Relaxed point defects in TiMgCu2O4 (C2/c)

Each is one defect in a periodic cell, named by the atoms that it adds and removes. Nearby atoms may have rearranged, and its site needn't be the most stable one. Unless it was free, the lattice is the bulk crystal's, which may come from another functional.

Cu in place of one O atom (Cu21Mg10O39Ti10, charge +3), relaxed in r2SCAN:
80
Lattice="-7.4802 -3.0391 4.9944 2.9054 -3.0391 9.9835 -5.9553 9.1173 0.0017" pbc="T T T"
Cu -3.346 2.326 1.238
Cu -3.383 5.258 1.325
Mg -6.345 6.835 1.261
O -1.587 2.244 1.748
O -1.614 -0.682 1.844
O -5.868 3.74 3.185
O -5.876 0.808 3.255
O -5.907 6.889 3.26
Cu -4.083 3.826 3.646
Mg -1.397 2.127 3.713
Ti -7.05 2.217 3.715
Cu -10.053 6.813 3.732
Cu -4.172 6.833 3.74
Ti -1.149 -0.861 3.766
Cu -4.162 0.688 3.802
Mg -7.107 5.302 3.759
O -8.323 0.832 4.139
O -2.306 3.851 4.189
O -8.337 3.719 4.349
O -8.316 6.878 4.27
O -2.438 0.608 4.377
O -0.665 -0.703 5.691
O -6.647 2.29 5.687
O -12.591 5.377 5.678
O -6.654 -0.79 5.787
O -6.629 5.22 5.793
Mg -7.98 0.739 6.065
Cu -4.868 2.297 6.141
Mg -1.935 3.8 6.247
Ti -7.842 3.86 6.218
Cu -10.839 5.267 6.239
Mg -1.925 -2.293 6.265
Ti -7.817 -2.247 6.269
Cu -4.901 -0.723 6.268
Ti -1.902 0.775 6.277
Cu -4.875 5.332 6.274
O -3.124 2.207 6.71
O -3.146 -0.68 6.825
O -9.084 2.238 6.83
O -9.085 5.198 6.763
O -3.119 5.395 6.802
Cu -5.262 0.951 8.106
O -7.426 -2.309 8.2
O -1.435 0.722 8.164
O -7.445 3.615 8.203
O -1.433 -2.202 8.255
Cu 0.324 -2.223 8.748
Ti -8.958 2.453 8.718
Cu -5.686 3.561 8.732
Ti -2.751 5.227 8.734
Cu -5.677 -2.13 8.756
Ti -2.628 -0.825 8.794
Mg -2.614 2.295 8.761
Mg -8.609 5.372 8.75
O -3.902 -2.16 9.22
O -3.93 3.836 9.218
O 2.061 -2.336 9.332
O -3.883 0.714 9.334
O -9.939 3.865 9.341
Cu -6.87 0.721 9.863
O -8.15 2.319 10.572
O -2.195 -3.86 10.733
O -8.138 -0.783 10.651
O -2.193 -0.692 10.681
O -2.221 2.211 10.774
Mg -3.432 -2.274 11.232
Ti -3.475 0.846 11.23
Cu -6.402 -3.801 11.265
Cu -0.458 -3.811 11.288
Cu -6.43 2.552 11.312
Cu -6.423 -1.043 11.364
Ti -9.318 3.9 11.362
O -4.635 -3.891 11.726
O -4.68 2.226 11.737
O -4.663 -0.715 11.812
O -8.904 3.744 13.201
O -8.932 0.861 13.251
Cu -7.159 -2.29 13.641
Mg -4.201 -3.797 13.742
Cu -7.188 0.764 13.789

Cu in place of one O atom (Cu21Mg10O39Ti10, charge -1), loosely relaxed in r2SCAN:
80
Lattice="-7.4802 -3.0391 4.9944 2.9054 -3.0391 9.9835 -5.9553 9.1173 0.0017" pbc="T T T"
Ti -0.819 0.859 1.044
Mg -6.39 6.826 1.227
Cu -3.396 2.321 1.298
O -1.648 -0.696 1.818
O -1.666 2.3 1.856
O -5.873 3.745 3.193
O -5.897 6.852 3.196
O -5.84 0.851 3.299
Cu -4.049 0.805 3.738
Ti -7.145 2.212 3.741
Cu -4.125 3.749 3.746
Mg -7.127 5.326 3.737
Cu -10.032 6.82 3.685
Ti -1.008 -0.804 3.798
O -8.331 0.818 4.243
O -8.299 6.912 4.238
O -2.273 0.709 4.28
O -8.321 3.735 4.328
O -2.377 3.865 4.25
O -12.581 5.341 5.648
O -6.777 -0.894 5.733
O -6.632 2.324 5.678
O -6.622 5.257 5.745
O -0.732 -0.724 5.774
Cu -10.769 5.224 6.071
Mg -1.971 -2.284 6.226
Cu 1.067 -0.757 6.226
Cu -10.828 2.307 6.221
Cu -4.886 2.3 6.222
Mg -1.919 3.79 6.247
Cu -5.037 -0.866 6.344
Mg -7.842 0.758 6.27
Ti -1.921 0.796 6.268
Ti -7.784 3.859 6.28
Cu -4.881 5.306 6.284
O -3.15 2.206 6.731
O -9.061 5.217 6.704
O -3.251 -0.703 6.824
O -9.089 2.341 6.803
O -3.119 5.359 6.784
Cu -6.484 -2.821 7.471
O -1.496 -2.203 8.218
O -1.457 0.699 8.175
O -7.395 3.755 8.184
O -7.41 0.863 8.27
Cu 0.271 -2.263 8.624
Ti -2.763 -0.835 8.722
Cu 0.295 0.764 8.724
Ti -8.691 2.231 8.735
Mg -2.691 2.282 8.726
Cu -5.633 3.82 8.702
Cu -11.626 4.117 8.725
Mg -8.644 5.34 8.741
Mg -8.55 -0.73 8.796
Cu -5.675 0.699 8.806
O 2.036 -2.347 9.095
O -3.886 3.878 9.213
O -3.854 -2.192 9.316
O -3.918 0.709 9.338
O -9.886 3.773 9.293
Cu -5.783 -2.148 9.435
O -8.162 2.345 10.643
O -2.221 -3.89 10.746
O -2.206 -0.675 10.687
O -2.204 2.23 10.732
O -8.18 -0.819 10.795
Cu -6.421 2.272 11.217
Ti -9.435 3.845 11.207
Cu -0.482 -3.814 11.252
Mg -3.362 -2.284 11.278
Cu -6.438 -0.722 11.336
Ti -3.372 0.833 11.258
O -4.648 -3.845 11.734
O -4.665 2.18 11.706
O -4.662 -0.707 11.827
O -8.915 0.791 13.21
O -8.891 3.736 13.156
Mg -4.141 -3.795 13.717
Cu -7.17 0.756 13.755
Ti -10.081 2.228 13.75

Cu in place of one O atom (Cu21Mg10O39Ti10, charge +2, atomic moments summing to 0.7 μB), loosely relaxed in r2SCAN:
80
Lattice="-7.4802 -3.0391 4.9944 2.9054 -3.0391 9.9835 -5.9553 9.1173 0.0017" pbc="T T T"
Cu -3.333 2.316 1.231
Cu -3.371 5.255 1.329
Mg -6.342 6.83 1.263
O -1.572 2.241 1.743
O -1.616 -0.692 1.836
O -5.873 3.74 3.177
O -5.882 0.812 3.255
O -5.904 6.892 3.263
Ti -7.055 2.224 3.727
Mg -1.365 2.15 3.712
Cu -4.097 3.83 3.66
Cu -10.062 6.812 3.735
Cu -4.165 6.825 3.744
Ti -1.162 -0.858 3.753
Cu -4.16 0.7 3.794
Mg -7.108 5.302 3.752
O -8.313 0.836 4.183
O -2.329 3.852 4.205
O -8.338 3.726 4.348
O -8.321 6.879 4.263
O -2.429 0.626 4.363
O -0.669 -0.702 5.679
O -6.63 2.319 5.679
O -12.595 5.367 5.678
O -6.635 -0.816 5.761
O -6.633 5.234 5.777
Mg -7.905 0.741 6.126
Cu -4.863 2.291 6.181
Ti -7.832 3.867 6.232
Cu -10.839 5.274 6.225
Mg -1.92 -2.287 6.26
Ti -7.802 -2.244 6.274
Cu -4.885 -0.742 6.265
Ti -1.895 0.783 6.274
Mg -1.946 3.803 6.259
Cu -4.884 5.334 6.268
O -3.118 2.204 6.725
O -9.088 5.212 6.748
O -3.132 -0.684 6.822
O -9.068 2.24 6.832
O -3.137 5.394 6.813
Cu -5.342 0.882 8.148
O -7.424 -2.325 8.194
O -1.415 0.715 8.159
O -7.45 3.673 8.197
O -1.435 -2.207 8.251
Ti -8.909 2.418 8.721
Cu -5.688 3.56 8.738
Ti -2.766 5.229 8.734
Mg -8.618 5.365 8.745
Cu 0.319 -2.234 8.752
Cu -5.674 -2.123 8.753
Ti -2.632 -0.822 8.791
Mg -2.607 2.29 8.761
O -3.898 -2.164 9.222
O -3.927 3.83 9.224
O 2.054 -2.341 9.332
O -3.847 0.715 9.312
O -9.924 3.836 9.338
Cu -6.97 0.725 9.728
O -8.18 2.335 10.63
O -2.202 -3.855 10.736
O -8.155 -0.784 10.683
O -2.186 -0.701 10.684
O -2.211 2.21 10.779
Cu -6.404 -3.789 11.248
Mg -3.436 -2.274 11.234
Ti -3.481 0.84 11.206
Cu -0.461 -3.815 11.282
Cu -6.439 2.49 11.31
Cu -6.428 -0.973 11.355
Ti -9.316 3.896 11.355
O -4.644 -3.885 11.725
O -4.679 2.222 11.731
O -4.664 -0.711 11.81
O -8.915 3.747 13.201
O -8.936 0.862 13.258
Mg -4.213 -3.796 13.738
Cu -7.145 -2.286 13.661
Cu -7.188 0.777 13.787

Cu in place of one Mg atom (Cu21Mg9O40Ti10, charge -1), loosely relaxed in r2SCAN:
80
Lattice="-7.4802 -3.0391 4.9944 2.9054 -3.0391 9.9835 -5.9553 9.1173 0.0017" pbc="T T T"
Mg -6.343 6.827 1.242
Cu -3.398 2.221 1.267
Cu -3.397 5.368 1.266
O -1.61 -0.734 1.819
O -1.67 2.099 1.775
O -5.865 3.752 3.158
O -5.871 0.819 3.266
O -5.876 6.903 3.255
Ti -1.152 -0.829 3.719
Mg -1.144 2.272 3.738
Cu -4.122 3.799 3.726
Cu -10.072 6.836 3.73
Cu -4.115 0.755 3.763
Ti -7.098 2.191 3.796
Mg -7.093 5.317 3.754
Cu -4.123 6.832 3.754
O -8.318 0.818 4.185
O -2.367 3.856 4.223
O -8.318 6.911 4.233
O -2.368 0.692 4.33
O -8.332 3.741 4.314
O -6.557 -0.942 5.701
O -0.665 -0.701 5.663
O -6.569 2.469 5.654
O -12.588 5.339 5.662
O -6.645 5.288 5.751
Mg -1.891 -2.275 6.245
Ti -7.852 -2.185 6.239
Cu -4.833 -0.816 6.224
Cu -7.818 0.703 6.242
Ti -1.873 0.821 6.246
Cu -4.841 2.34 6.211
Ti -7.871 3.867 6.241
Cu -10.834 5.329 6.221
Cu -4.892 5.322 6.258
O -3.104 2.205 6.728
O -9.078 5.297 6.732
O -3.11 -0.699 6.815
O -9.153 2.463 6.825
O -3.14 5.367 6.81
O -7.387 -2.338 8.165
O -1.432 0.7 8.175
O -7.392 3.741 8.165
O -1.443 -2.206 8.265
O -7.396 0.823 8.301
Cu -5.64 -2.282 8.717
Ti -2.672 -0.827 8.742
Cu 0.315 0.747 8.713
Ti -8.625 2.192 8.686
Mg -2.669 2.274 8.736
Cu -5.643 3.807 8.71
Ti -2.656 5.249 8.745
Mg -8.626 5.317 8.732
Cu 0.31 -2.292 8.756
Cu -5.643 0.746 8.763
O -3.891 -2.213 9.227
O -3.892 3.862 9.213
O 2.06 -2.345 9.3
O -3.896 0.696 9.3
O -9.86 3.749 9.314
O -2.211 -3.869 10.742
O -8.153 -0.827 10.741
O -2.219 -0.708 10.663
O -2.232 2.2 10.736
O -8.166 2.337 10.657
Cu -6.401 -3.804 11.222
Cu -0.458 -3.805 11.25
Mg -3.439 -2.287 11.241
Mg -9.38 0.761 11.226
Cu -6.418 2.28 11.21
Ti -9.384 3.844 11.214
Cu -6.403 -0.766 11.253
Ti -3.457 0.812 11.25
O -4.648 -3.875 11.72
O -4.669 2.21 11.726
O -4.657 -0.707 11.808
O -8.912 3.722 13.148
O -8.924 0.819 13.235
Mg -4.185 -3.813 13.721
Cu -7.172 0.765 13.738

Mg in place of one O atom (Cu20Mg11O39Ti10, charge +2), loosely relaxed in r2SCAN:
80
Lattice="-7.4802 -3.0391 4.9944 2.9054 -3.0391 9.9835 -5.9553 9.1173 0.0017" pbc="T T T"
Ti -0.404 0.771 1.231
Mg -6.381 6.82 1.224
Cu -3.348 2.213 1.288
O -1.635 -0.712 1.794
O -1.593 2.215 1.761
O -5.911 0.846 3.233
O -5.83 3.744 3.202
O -5.909 6.863 3.217
Ti -1.127 -0.854 3.749
Cu -4.158 0.751 3.732
Ti -7.148 2.223 3.685
Cu -4.032 3.823 3.674
Mg -7.14 5.296 3.687
Cu -4.159 6.792 3.729
Mg -1.16 2.212 3.75
Cu -10.106 6.859 3.807
O -2.247 3.857 4.197
O -8.335 6.885 4.216
O -2.41 0.667 4.292
O -8.343 3.738 4.307
O -0.69 -0.716 5.641
O -6.687 2.301 5.629
O -12.601 5.382 5.647
O -6.687 -0.794 5.749
O -6.618 5.247 5.726
Cu -4.881 -0.833 6.103
Mg -8.067 0.757 6.061
Mg -1.906 -2.296 6.228
Cu 1.058 -0.773 6.214
Ti -1.98 0.823 6.206
Ti -7.788 3.871 6.226
Cu -10.835 5.295 6.17
Cu -4.868 5.341 6.236
Cu -4.955 2.189 6.261
Cu -10.833 2.321 6.362
O -3.172 2.213 6.7
O -9.086 5.213 6.696
O -3.175 -0.734 6.77
O -3.117 5.387 6.785
O -9.061 2.293 6.856
Cu -6.225 0.324 7.789
O -7.416 -2.382 8.144
O -1.478 0.689 8.113
O -1.473 -2.181 8.24
O -7.412 3.756 8.171
Cu 0.28 0.708 8.575
Cu 0.278 -2.27 8.735
Cu -5.682 -2.153 8.704
Ti -2.743 -0.797 8.677
Mg -2.654 2.275 8.714
Cu -5.656 3.87 8.661
Ti -2.737 5.235 8.707
Mg -8.647 5.373 8.709
Ti -8.766 2.384 8.756
O -3.928 -2.178 9.207
O -3.915 3.841 9.202
O 2.027 -2.343 9.293
O -9.89 3.78 9.301
O -3.814 0.709 9.381
Mg -5.604 1.146 9.983
O -2.225 -3.837 10.713
O -2.165 -0.748 10.675
O -2.16 2.271 10.739
O -8.13 2.379 10.654
O -8.184 -0.868 10.753
Cu -0.477 -3.778 11.229
Mg -3.477 -2.279 11.202
Mg -9.357 0.758 11.227
Cu -6.453 -0.97 11.348
Ti -3.141 0.78 11.277
Ti -9.32 3.891 11.315
O -4.703 2.145 11.601
Cu -6.537 2.704 11.641
O -4.664 -3.888 11.695
O -4.671 -0.652 11.75
O -8.94 0.85 13.235
O -8.933 3.769 13.194
Mg -4.23 -3.791 13.709
Cu -7.19 0.806 13.75
O -5.47 -2.215 14.099

Mg in place of one O atom (Cu20Mg11O39Ti10, charge +4), loosely relaxed in r2SCAN:
80
Lattice="-7.4802 -3.0391 4.9944 2.9054 -3.0391 9.9835 -5.9553 9.1173 0.0017" pbc="T T T"
Cu -3.348 2.304 1.228
Cu -3.369 5.257 1.337
Mg -6.303 6.848 1.279
O -1.629 -0.7 1.814
O -1.587 2.228 1.754
O -5.919 0.825 3.223
O -5.862 3.748 3.181
O -5.939 6.859 3.254
Cu -4.056 3.833 3.618
Ti -1.195 -0.879 3.743
Mg -1.343 2.132 3.733
Ti -7.135 2.192 3.699
Mg -7.155 5.286 3.72
Cu -4.193 0.686 3.751
Cu -10.115 6.789 3.772
Cu -4.207 6.822 3.763
O -2.279 3.845 4.166
O -8.361 6.852 4.232
O -2.466 0.607 4.332
O -8.357 3.704 4.337
O -12.607 5.37 5.644
O -6.675 -0.812 5.734
O -0.708 -0.734 5.657
O -6.668 2.257 5.674
O -6.641 5.209 5.758
Cu -4.861 -0.875 5.975
Mg -8.005 0.726 6.051
Mg -1.944 -2.324 6.224
Cu 1.045 -0.784 6.211
Ti -1.921 0.794 6.218
Ti -7.829 3.825 6.227
Mg -1.921 3.778 6.211
Cu -10.845 5.266 6.188
Cu -4.892 5.361 6.233
Ti -7.829 -2.259 6.266
Cu -4.93 2.133 6.26
O -3.156 2.178 6.717
O -9.095 5.168 6.733
O -3.192 -0.742 6.799
O -3.145 5.379 6.784
O -9.067 2.232 6.862
Cu -5.181 0.082 8.047
O -1.472 0.668 8.144
O -7.435 -2.347 8.186
O -1.458 -2.23 8.233
O -7.41 3.634 8.213
Cu -5.687 4.385 8.452
Cu 0.282 0.702 8.628
Ti -2.622 -0.847 8.712
Mg -2.554 2.275 8.717
Ti -2.794 5.235 8.693
Mg -8.668 5.359 8.728
Cu -5.694 -2.281 8.75
Cu 0.293 -2.221 8.752
Ti -8.918 2.453 8.77
O -3.927 -2.162 9.197
O -4.004 3.792 9.222
O 2.028 -2.35 9.315
O -3.972 0.801 9.312
O -9.958 3.844 9.327
Mg -5.255 2.256 9.649
O -2.206 -0.702 10.646
O -8.182 2.349 10.603
O -2.222 -3.848 10.722
O -8.195 -0.86 10.689
O -2.208 2.219 10.741
Cu -0.471 -3.779 11.237
Mg -3.496 -2.28 11.203
Cu -6.444 -0.787 11.225
Ti -3.311 0.774 11.291
Ti -9.319 3.902 11.344
O -4.733 2.193 11.615
O -4.675 -3.902 11.694
Cu -6.645 2.247 11.685
O -4.685 -0.663 11.778
O -8.957 0.868 13.238
O -8.953 3.73 13.203
Mg -4.246 -3.804 13.705
Cu -7.212 0.779 13.78
O -5.462 -2.224 14.103

Mg in place of one O atom (Cu20Mg11O39Ti10, charge +3, atomic moments summing to 0.6 μB), loosely relaxed in r2SCAN:
80
Lattice="-7.4802 -3.0391 4.9944 2.9054 -3.0391 9.9835 -5.9553 9.1173 0.0017" pbc="T T T"
Cu -3.349 2.297 1.234
Cu -3.35 5.251 1.326
Mg -6.295 6.834 1.275
O -1.585 2.224 1.75
O -1.633 -0.722 1.794
O -5.913 0.821 3.229
O -5.845 3.743 3.179
O -5.929 6.865 3.252
Cu -4.037 3.815 3.612
Ti -1.213 -0.875 3.731
Cu -4.175 0.713 3.745
Ti -7.138 2.19 3.706
Mg -1.251 2.163 3.735
Mg -7.141 5.287 3.705
Cu -10.124 6.785 3.784
Cu -4.191 6.817 3.76
O -8.359 0.816 4.159
O -2.262 3.848 4.166
O -8.364 6.854 4.226
O -2.436 0.638 4.311
O -8.351 3.714 4.32
O -0.703 -0.733 5.638
O -12.614 5.358 5.626
O -6.676 -0.847 5.711
O -6.656 2.292 5.654
O -6.641 5.225 5.742
Cu -4.907 -0.784 6.143
Mg -7.93 0.726 6.111
Ti -7.855 -2.26 6.245
Mg -1.933 -2.312 6.228
Cu 1.049 -0.791 6.195
Ti -1.904 0.805 6.219
Ti -7.829 3.841 6.225
Mg -1.913 3.78 6.21
Cu -10.849 5.273 6.166
Cu -4.892 5.366 6.224
Cu -4.93 2.131 6.29
O -3.142 2.179 6.714
O -9.104 5.186 6.713
O -3.183 -0.728 6.776
O -3.147 5.369 6.778
O -9.048 2.241 6.859
O -1.456 0.657 8.133
O -7.432 -2.379 8.155
O -1.493 -2.193 8.235
O -7.417 3.709 8.193
Cu -5.638 0.144 8.303
Cu -5.671 4.363 8.452
Cu -5.702 -2.31 8.749
Cu 0.259 -2.229 8.743
Ti -2.749 -0.815 8.671
Cu 0.289 0.701 8.653
Mg -2.544 2.258 8.709
Ti -2.794 5.227 8.691
Mg -8.658 5.365 8.719
Ti -8.848 2.426 8.767
O -3.943 -2.199 9.214
O -3.997 3.769 9.213
O 2.004 -2.366 9.294
O -3.941 0.744 9.288
O -9.93 3.809 9.315
Mg -5.244 2.211 9.642
O -2.201 -0.716 10.638
O -8.175 2.359 10.631
O -2.225 -3.855 10.722
O -8.179 -0.852 10.705
O -2.192 2.216 10.73
Cu -0.475 -3.796 11.226
Mg -3.479 -2.288 11.208
Cu -6.406 -0.751 11.158
Ti -3.271 0.748 11.282
Ti -9.32 3.893 11.336
O -4.712 2.183 11.602
O -4.676 -3.904 11.695
Cu -6.623 2.272 11.701
O -4.667 -0.667 11.774
O -8.956 0.859 13.234
O -8.961 3.722 13.2
Mg -4.25 -3.81 13.703
Cu -7.208 0.785 13.773

Mg in place of one Cu atom (Cu19Mg11O40Ti10, charge +1), loosely relaxed in r2SCAN:
80
Lattice="-7.4802 -3.0391 4.9944 2.9054 -3.0391 9.9835 -5.9553 9.1173 0.0017" pbc="T T T"
Cu -3.353 2.302 1.224
Mg -6.324 6.84 1.248
Cu -3.358 5.306 1.253
O -1.605 2.223 1.724
O -1.616 -0.711 1.803
O -5.87 3.741 3.165
O -5.879 0.827 3.256
O -5.877 6.925 3.267
Ti -1.191 -0.828 3.724
Ti -7.099 2.212 3.747
Mg -1.168 2.282 3.733
Cu -4.122 3.797 3.727
Mg -7.095 5.317 3.747
Cu -10.078 6.834 3.714
Cu -4.133 0.754 3.763
Cu -4.134 6.779 3.765
O -8.312 0.826 4.239
O -2.368 3.869 4.228
O -8.331 6.899 4.233
O -2.387 0.698 4.321
O -8.326 3.738 4.318
O -0.673 -0.703 5.652
O -6.624 2.34 5.667
O -12.579 5.382 5.672
O -6.63 -0.844 5.77
O -6.642 5.248 5.754
Mg -1.911 -2.283 6.237
Ti -7.896 -2.209 6.222
Cu -4.869 -0.725 6.219
Mg -7.847 0.762 6.246
Ti -1.914 0.822 6.24
Cu -4.873 2.296 6.215
Ti -7.857 3.862 6.243
Cu -10.819 5.282 6.166
Cu 1.049 -0.799 6.27
Cu -4.889 5.306 6.263
O -3.121 2.208 6.722
O -9.089 5.248 6.731
O -3.138 -0.701 6.825
O -9.091 2.335 6.812
O -3.138 5.372 6.813
O -7.419 -2.331 8.16
O -1.428 -2.213 8.234
O -1.424 0.703 8.165
O -7.389 3.739 8.165
O -7.397 0.824 8.257
Cu 0.318 -2.29 8.742
Ti -8.63 2.215 8.731
Mg -2.669 2.28 8.733
Cu -5.637 3.805 8.715
Ti -2.656 5.245 8.731
Mg -8.604 5.318 8.741
Mg -5.665 -2.265 8.797
Ti -2.607 -0.82 8.752
Cu -5.646 0.82 8.759
O -3.859 -2.211 9.23
O -3.884 3.872 9.221
O 2.061 -2.335 9.303
O -3.901 0.691 9.301
O -9.863 3.743 9.302
O -2.21 -3.88 10.747
O -8.155 -0.838 10.74
O -2.195 -0.692 10.663
O -2.21 2.207 10.741
O -8.159 2.341 10.655
Cu -0.46 -3.825 11.244
Mg -3.408 -2.281 11.238
Mg -9.381 0.76 11.229
Ti -3.44 0.836 11.233
Cu -6.408 2.3 11.212
Ti -9.388 3.86 11.233
Cu -6.429 -0.729 11.304
O -4.665 -3.864 11.706
O -4.655 2.217 11.718
O -4.667 -0.706 11.799
O -8.918 0.826 13.239
O -8.921 3.745 13.151
Mg -4.188 -3.798 13.725
Cu -7.161 -2.273 13.732
Cu -7.168 0.757 13.749

Ti in place of one O atom (Cu20Mg10O39Ti11, charge +2), loosely relaxed in r2SCAN:
80
Lattice="-7.4802 -3.0391 4.9944 2.9054 -3.0391 9.9835 -5.9553 9.1173 0.0017" pbc="T T T"
Mg -6.377 6.813 1.212
Cu -3.322 2.297 1.27
Cu -3.38 5.267 1.322
O -1.634 -0.701 1.837
O -1.561 2.253 1.755
O -5.887 3.758 3.148
O -5.909 6.855 3.218
O -5.862 0.811 3.268
Ti -1.061 -0.839 3.743
Ti -7.057 2.22 3.718
Mg -1.218 2.235 3.714
Cu -4.116 3.855 3.669
Mg -7.144 5.295 3.721
Cu -4.159 6.8 3.732
Cu -4.122 0.768 3.794
Cu -10.116 6.901 3.876
O -8.331 0.837 4.176
O -2.353 3.849 4.225
O -2.364 0.716 4.344
O -8.338 3.722 4.319
O -8.323 6.93 4.25
O -6.62 2.322 5.65
O -6.669 -0.86 5.702
O -0.687 -0.665 5.69
O -6.628 5.224 5.737
O -12.604 5.353 5.678
Mg -7.855 0.739 6.145
Mg -1.893 -2.339 6.245
Ti -7.872 -2.243 6.222
Cu -4.937 -0.841 6.23
Cu 1.068 -0.754 6.233
Cu -4.877 2.227 6.225
Ti -7.825 3.843 6.227
Mg -2.018 3.794 6.245
Cu -10.843 5.268 6.212
Cu -4.875 5.311 6.235
Ti -2.141 0.621 6.253
O -3.101 2.183 6.709
O -9.088 5.198 6.718
O -3.193 -0.787 6.795
O -9.064 2.241 6.801
O -3.128 5.388 6.797
O -1.438 0.677 8.094
O -7.403 -2.353 8.166
O -1.443 -2.23 8.228
Cu -5.594 0.629 8.161
O -7.42 3.701 8.17
Cu 0.312 0.72 8.648
Cu 0.297 -2.287 8.75
Cu -5.65 -2.114 8.709
Ti -8.803 2.329 8.699
Mg -2.636 2.265 8.738
Cu -5.648 3.675 8.66
Ti -2.667 5.242 8.74
Mg -8.644 5.341 8.722
Ti -2.601 -0.842 8.859
O -3.886 -2.173 9.224
O -3.901 3.842 9.188
O 2.031 -2.373 9.31
O -3.876 0.661 9.298
O -9.912 3.811 9.345
Ti -6.801 1.007 10.192
O -7.914 -0.461 10.58
O -2.198 -3.857 10.725
O -2.166 -0.723 10.704
O -8.076 2.362 10.73
O -2.227 2.195 10.758
Mg -3.431 -2.309 11.248
Ti -3.487 0.82 11.189
Cu -0.469 -3.676 11.256
Ti -9.363 3.868 11.258
Cu -6.407 -1.221 11.452
O -4.797 2.157 11.623
O -4.66 -3.876 11.724
Cu -6.475 3.024 11.696
O -4.637 -0.737 11.789
O -8.925 0.819 13.222
O -8.934 3.746 13.217
Mg -4.23 -3.807 13.704
Cu -7.182 0.747 13.758

Ti in place of one O atom (Cu20Mg10O39Ti11, charge +4), loosely relaxed in r2SCAN:
80
Lattice="-7.4802 -3.0391 4.9944 2.9054 -3.0391 9.9835 -5.9553 9.1173 0.0017" pbc="T T T"
Ti -0.478 0.859 1.022
Mg -6.291 6.872 1.229
Cu -3.335 2.229 1.25
O -1.602 -0.633 1.819
O -1.566 2.188 1.785
O -5.879 0.839 3.228
O -5.808 3.774 3.187
O -5.899 6.964 3.278
Ti -1.293 -0.907 3.676
Cu -4.091 0.767 3.701
Cu -10.145 6.957 3.696
Ti -7.08 2.238 3.755
Cu -4.073 3.797 3.777
Mg -7.072 5.312 3.756
Cu -4.153 6.87 3.814
O -8.345 0.892 4.232
O -2.301 0.711 4.296
O -8.307 3.767 4.33
O -2.31 3.825 4.276
O -8.385 6.892 4.272
O -12.606 5.434 5.615
O -6.679 -0.846 5.678
O -0.563 -0.697 5.665
O -6.61 2.354 5.674
O -6.618 5.262 5.768
Cu -4.948 -0.841 6.217
Mg -7.82 0.76 6.226
Cu -10.818 2.266 6.21
Cu -4.852 2.335 6.176
Cu -4.841 5.035 6.199
Cu -10.868 5.377 6.209
Mg -1.95 -2.326 6.274
Ti -2.107 0.749 6.278
Ti -7.825 3.875 6.257
Cu 1.039 -1.803 6.54
O -3.098 2.245 6.7
O -9.122 5.212 6.714
O -3.188 -0.724 6.756
O -9.087 2.31 6.779
O -3.103 5.366 6.752
O -1.442 0.691 8.084
O -7.42 3.737 8.183
Cu -5.831 -2.313 8.336
O -1.529 -2.215 8.257
O -7.382 0.85 8.251
Ti -8.674 2.194 8.616
Mg -8.577 -0.739 8.741
Cu 0.276 0.811 8.739
Mg -2.654 2.288 8.735
Cu -5.653 3.806 8.699
Ti -2.642 5.23 8.682
Mg -8.718 5.327 8.728
Cu 0.189 -2.319 8.819
Ti -2.757 -0.83 8.792
Cu -5.639 0.775 8.779
O 1.988 -2.305 9.186
O -4.014 -2.15 9.166
O -3.889 3.914 9.177
O -3.884 0.732 9.312
O -9.876 3.704 9.348
O -2.184 -0.698 10.642
Ti -6.596 -2.529 10.654
O -7.927 -1.031 10.744
O -8.071 2.306 10.662
O -2.174 2.261 10.711
O -2.299 -3.829 10.758
Mg -3.469 -2.224 11.219
Mg -9.326 0.726 11.221
Cu -6.322 2.343 11.2
Ti -9.174 3.7 11.163
Cu -0.52 -3.694 11.308
Ti -3.347 0.876 11.269
Cu -6.402 -0.178 11.504
O -5.15 -3.411 11.558
O -4.595 2.265 11.729
O -4.626 -0.597 11.822
O -9.008 3.844 13.086
O -8.887 0.843 13.211
Mg -4.282 -3.713 13.612
Cu -7.15 0.793 13.776

Ti in place of one O atom (Cu20Mg10O39Ti11, charge +6), loosely relaxed in r2SCAN:
80
Lattice="-7.4802 -3.0391 4.9944 2.9054 -3.0391 9.9835 -5.9553 9.1173 0.0017" pbc="T T T"
Ti -0.594 0.835 0.967
Cu -3.366 5.286 1.197
Mg -6.382 6.882 1.224
Cu -3.307 2.333 1.285
O -1.555 2.188 1.843
O -1.599 -0.619 1.859
O -5.893 3.707 3.132
O -5.971 6.959 3.266
O -5.801 0.825 3.356
Cu -4.134 3.712 3.723
Cu -10.213 6.842 3.66
Cu -4.214 6.956 3.744
Ti -1.431 -1.023 3.777
Cu -4.012 0.808 3.806
Mg -7.117 5.247 3.752
Ti -7.023 2.208 3.895
O -8.498 6.74 4.242
O -2.212 0.708 4.299
O -8.292 0.856 4.278
O -8.354 3.674 4.316
O -2.379 3.849 4.262
O -0.784 -0.93 5.645
O -12.686 5.437 5.614
O -6.566 2.338 5.726
O -6.678 -0.926 5.783
O -6.74 5.214 5.776
Cu -10.908 5.179 6.001
Cu -4.743 2.273 6.133
Cu -4.921 -0.755 6.247
Ti -1.769 0.699 6.242
Mg -2.089 3.928 6.216
Mg -2.066 -2.366 6.289
Cu 0.901 -1.305 6.332
Mg -7.797 0.726 6.306
Ti -7.941 3.843 6.255
Cu -5.003 5.291 6.298
O -2.931 2.161 6.592
O -9.23 5.19 6.747
O -3.153 -0.635 6.797
O -9.118 2.279 6.8
O -3.251 5.461 6.789
Cu -5.217 -2.654 7.892
O -1.392 0.677 8.177
O -7.451 3.723 8.163
O -1.659 -2.235 8.308
O -7.411 0.859 8.329
Cu 0.126 -2.305 8.74
Ti -2.656 -0.688 8.733
Ti -8.692 2.22 8.674
Mg -2.695 2.316 8.667
Cu -5.689 3.804 8.691
Ti -2.683 5.253 8.677
Mg -8.62 -0.691 8.792
Cu -5.664 0.888 8.825
Mg -8.66 5.257 8.759
O 1.917 -2.255 9.162
O -3.928 3.911 9.155
O -3.903 0.742 9.295
O -9.953 3.763 9.31
O -4.233 -2.09 9.388
O -7.483 -1.365 10.544
O -2.147 -0.615 10.626
O -2.224 -3.882 10.737
Ti -5.597 -2.091 10.687
O -2.223 2.276 10.704
O -8.223 2.403 10.683
Ti -3.378 0.92 11.217
Cu -6.439 2.436 11.192
Ti -9.396 3.833 11.175
Cu -0.458 -3.772 11.273
Mg -2.989 -2.215 11.394
Cu -6.555 0.081 11.499
O -4.844 -3.612 11.613
O -4.713 -0.824 11.738
O -4.692 2.218 11.698
O -9.053 3.822 13.096
O -8.938 0.869 13.171
Mg -4.221 -3.729 13.688
Cu -7.16 -2.251 13.839
Cu -7.209 0.765 13.771
